Relaxed structures: P4/mmm K2PtCl4(111) on R-3m La2GeI2(0001)

2 cells of K2PtCl4(111) on 7 of La2GeI2(0001), with [10-1] along [10-10]; the film is strained by +0.4% and −3.8% in the plane and +1.6% along its normal. The learned potential PET-MAD placed the film on the substrate, for up to three pairs of terminations. DFT then relaxed up to 6 Å on each side of the interface, with the rest of the substrate held and the rest of the film rigid, and the same atoms of each slab alone.

The interface (48 Cl, 21 Ge, 42 I, 24 K, 42 La and 12 Pt atoms), relaxed in r2SCAN+rVV10:
189
Lattice="0 7.7546 0 -15.6699 -3.8773 0 0 0 64" pbc="T T F"
I -13.433 0.007 6.811
I -8.955 0.007 6.811
I -4.478 0.007 6.811
I -0.001 0.007 6.811
I -11.194 3.884 6.811
I -6.717 3.884 6.811
I -2.24 3.884 6.811
La -13.433 -2.583 8.886
La -11.194 1.294 8.886
La -6.717 1.294 8.886
La -2.24 1.294 8.886
La -8.956 5.171 8.886
La -4.479 5.171 8.886
La -0.002 5.171 8.886
Ge -11.194 -1.289 10.556
Ge -6.717 -1.289 10.556
Ge -13.433 2.588 10.556
Ge -8.956 2.588 10.556
Ge -4.479 2.588 10.556
Ge -0.002 2.588 10.556
Ge -2.24 6.465 10.556
La -13.431 0 12.245
La -8.954 0 12.245
La -4.477 0 12.245
La 0 0 12.245
La -11.193 3.877 12.245
La -6.716 3.877 12.245
La -2.239 3.877 12.245
I -13.431 -2.585 14.307
I -11.193 1.292 14.307
I -6.716 1.292 14.307
I -2.239 1.292 14.307
I -8.954 5.17 14.307
I -4.477 5.17 14.307
I 0 5.17 14.307
I -11.193 -1.292 17.647
I -6.716 -1.292 17.647
I -13.431 2.585 17.647
I -8.954 2.585 17.647
I -4.477 2.585 17.647
I 0 2.585 17.647
I -2.239 6.462 17.647
La -13.431 0 19.709
La -8.954 0 19.709
La -4.477 0 19.709
La 0 0 19.709
La -11.193 3.877 19.709
La -6.716 3.877 19.709
La -2.239 3.877 19.709
Ge -13.431 -2.585 21.384
Ge -11.193 1.292 21.384
Ge -6.716 1.292 21.384
Ge -2.239 1.292 21.384
Ge -8.954 5.17 21.384
Ge -4.477 5.17 21.384
Ge 0 5.17 21.384
La -11.193 -1.292 23.06
La -6.716 -1.292 23.06
La -13.431 2.585 23.06
La -8.954 2.585 23.06
La -4.477 2.585 23.06
La 0 2.585 23.06
La -2.239 6.462 23.06
I -13.431 0 25.122
I -8.954 0 25.122
I -4.477 0 25.122
I 0 0 25.122
I -11.193 3.877 25.122
I -6.716 3.877 25.122
I -2.239 3.877 25.122
I -13.431 -2.585 28.462
I -11.193 1.292 28.462
I -6.716 1.292 28.462
I -2.239 1.292 28.462
I -8.954 5.17 28.462
I -4.477 5.17 28.462
I 0 5.17 28.462
La -11.193 -1.292 30.524
La -6.716 -1.292 30.524
La -13.431 2.585 30.524
La -8.954 2.585 30.524
La -4.477 2.585 30.524
La 0 2.585 30.524
La -2.239 6.462 30.524
Ge -13.435 0.006 32.215
Ge -8.957 -0.001 32.212
Ge -4.48 0.007 32.189
Ge -11.19 3.876 32.206
Ge -6.724 3.865 32.195
Ge -2.225 3.88 32.197
Ge -0.003 7.747 32.208
La -4.476 5.152 33.838
La -13.437 -2.59 33.877
La -11.19 1.295 33.887
La -6.712 1.282 33.886
La -2.241 1.31 33.863
La -8.949 5.167 33.887
La -0.001 5.17 33.91
I -6.647 -1.339 35.853
I 0 2.547 35.943
I -13.411 2.599 35.949
I -2.339 6.524 35.879
I -11.213 -1.299 35.965
I -8.944 2.591 35.967
I -4.478 2.6 35.991
Cl -8.541 -0.278 38.548
Cl -0.483 5.377 38.456
Cl -5.425 -0.371 39.697
K -3.254 4.987 39.75
Pt -7.297 -1.734 39.825
Cl -13.195 1.497 39.847
K -7.312 2.072 39.837
K -15.108 3.941 39.844
K -11.166 -0.864 39.888
Pt -15.047 0.108 39.89
Cl -1.229 2.596 39.877
Cl -9.114 4.59 39.866
Cl -6.076 4.552 41.145
Cl -13.922 -1.347 41.311
Cl -2.129 -0.43 41.489
Cl -9.977 1.548 41.541
K -4.958 -0.84 42.923
Cl -10.705 -1.237 43.03
Pt -8.857 0.149 42.998
K -12.79 1.088 42.986
Cl -7.002 1.532 42.962
K -1.016 2.067 42.978
Cl -14.85 3.448 42.968
K -8.835 4.032 42.967
Cl -2.88 4.556 42.983
Pt -1.027 5.939 42.975
Cl -7.749 -1.262 44.454
Cl -15.584 0.677 44.454
Cl -3.721 1.51 44.658
Cl -11.556 3.448 44.658
K -10.442 -1.81 46.148
Pt -2.604 0.13 46.143
K -6.521 1.098 46.145
Cl -0.736 1.499 46.117
Pt -10.439 2.068 46.143
K -14.356 3.036 46.145
Cl -8.571 3.438 46.117
K -2.607 4.006 46.148
Cl -12.306 0.698 46.175
Cl -4.471 6.514 46.175
Cl -9.326 0.69 47.632
Cl -1.491 6.506 47.632
Cl -13.134 -2.354 47.837
Cl -5.299 3.462 47.837
Cl -10.149 -2.365 49.295
K -12.02 0.142 49.327
K -0.264 1.111 49.323
Pt -4.181 2.082 49.322
K -8.099 3.049 49.323
Cl -2.314 3.451 49.295
Pt -12.016 4.02 49.322
K -4.185 5.958 49.327
Cl -6.049 0.712 49.354
Cl -13.884 2.65 49.354
Cl -3.069 0.703 50.81
Cl -10.904 2.642 50.81
Cl -14.712 -0.402 51.015
Cl -6.877 5.413 51.015
Cl -15.458 -3.186 52.508
Pt -13.597 -1.803 52.481
Cl -11.749 -0.408 52.468
K -5.791 0.13 52.504
K -13.626 2.068 52.504
Cl -7.623 2.63 52.508
K -1.837 3.066 52.515
Pt -5.762 4.013 52.481
K -9.672 5.004 52.515
Cl -3.914 5.408 52.468
Cl -4.653 2.617 53.958
Cl -12.488 4.555 53.958
Cl -8.538 -0.367 54.299
Cl -0.703 5.449 54.299
K -15.133 -3.638 55.629
K -11.397 -0.836 55.648
K -7.298 2.178 55.629
K -3.562 4.98 55.648
Pt -7.382 -1.811 55.711
Cl -5.544 -0.403 55.659
Pt -15.217 0.128 55.711
Cl -13.379 1.536 55.659
Cl -1.416 2.63 55.777
Cl -9.251 4.569 55.777
Cl -14.086 -1.251 57.182
Cl -6.251 4.565 57.182

The strained slab of P4/mmm K2PtCl4(111) alone (48 Cl, 24 K and 12 Pt atoms), relaxed in r2SCAN+rVV10:
84
Lattice="0 7.7546 0 -15.6699 -3.8773 0 0 0 32" pbc="T T F"
Cl -8.379 -0.415 6.57
Cl -0.545 5.397 6.569
Pt -7.257 -1.788 8.042
Cl -5.39 -0.417 7.995
Pt -15.091 0.148 8.042
Cl -13.225 1.52 7.993
K -11.066 -0.815 8.077
K -7.34 1.977 8.104
Cl -1.256 2.618 8.094
K -15.174 3.913 8.101
Cl -9.091 4.559 8.093
K -3.232 5 8.076
Cl -13.94 -1.291 9.458
Cl -6.106 4.527 9.459
Cl -2.144 -0.399 9.783
Cl -9.979 1.542 9.785
K -4.972 -0.843 11.206
K -12.808 1.095 11.206
Cl -7.016 1.53 11.234
K -1.009 2.095 11.224
Cl -14.851 3.467 11.232
K -8.844 4.035 11.224
Cl -10.717 -1.24 11.271
Pt -8.869 0.147 11.256
Cl -2.883 4.575 11.27
Pt -1.034 5.962 11.255
Cl -7.76 -1.251 12.721
Cl -15.595 0.687 12.721
Cl -3.732 1.52 12.926
Cl -11.567 3.459 12.926
K -10.453 -1.799 14.416
Pt -2.615 0.14 14.411
Cl -12.317 0.709 14.443
K -6.533 1.108 14.412
Cl -0.747 1.51 14.384
Pt -10.45 2.079 14.411
K -14.368 3.047 14.412
Cl -8.582 3.448 14.384
K -2.618 4.017 14.416
Cl -4.482 6.525 14.443
Cl -9.337 0.701 15.899
Cl -1.502 6.517 15.899
Cl -13.145 -2.344 16.104
Cl -5.31 3.472 16.104
Cl -10.16 -2.354 17.562
K -12.031 0.153 17.594
Cl -6.06 0.722 17.621
K -0.275 1.121 17.591
Pt -4.192 2.092 17.589
Cl -13.895 2.661 17.621
K -8.11 3.06 17.591
Cl -2.325 3.462 17.562
Pt -12.027 4.031 17.589
K -4.196 5.968 17.594
Cl -3.08 0.714 19.078
Cl -10.915 2.653 19.078
Cl -14.723 -0.392 19.282
Cl -6.888 5.424 19.282
Pt -13.608 -1.792 20.748
Cl -11.76 -0.397 20.735
Pt -5.773 4.023 20.748
Cl -3.925 5.419 20.735
Cl -15.469 -3.175 20.775
K -5.802 0.14 20.771
K -13.637 2.079 20.771
Cl -7.634 2.641 20.775
K -1.848 3.076 20.782
K -9.683 5.015 20.782
Cl -4.664 2.627 22.225
Cl -12.499 4.566 22.225
Cl -8.549 -0.356 22.566
Cl -0.714 5.46 22.566
K -15.145 -3.627 23.897
K -11.408 -0.826 23.916
Cl -5.555 -0.392 23.927
Cl -13.39 1.546 23.927
K -7.31 2.189 23.897
K -3.573 4.99 23.916
Pt -7.393 -1.8 23.979
Pt -15.228 0.139 23.979
Cl -1.427 2.641 24.044
Cl -9.262 4.579 24.044
Cl -14.097 -1.24 25.449
Cl -6.262 4.576 25.449
